Relaxed surfaces of LiF (Fm-3m)

Miller indices refer to the conventional cell with roughly a = 4.0 Å. A slab's termination, or an adsorbate's site, needn't be the most stable one. Unless it was free, the lattice is the bulk crystal's, which may come from another functional.

A (100) slab (8 F and 8 Li atoms), relaxed in r2SCAN+rVV10:
16
Lattice="2.81 0 0 0 2.81 0 0 0 27.9689" pbc="T T F"
F 1.405 1.405 7.005
Li 0 0 7.064
F 0 0 9.016
Li 1.405 1.405 9.005
Li 0 0 11.003
F 1.405 1.405 11
F 0 0 12.99
Li 1.405 1.405 12.99
Li 0 0 14.979
F 1.405 1.405 14.979
F 0 0 16.969
Li 1.405 1.405 16.966
Li 0 0 18.964
F 1.405 1.405 18.953
Li 1.405 1.405 20.905
F 0 0 20.964
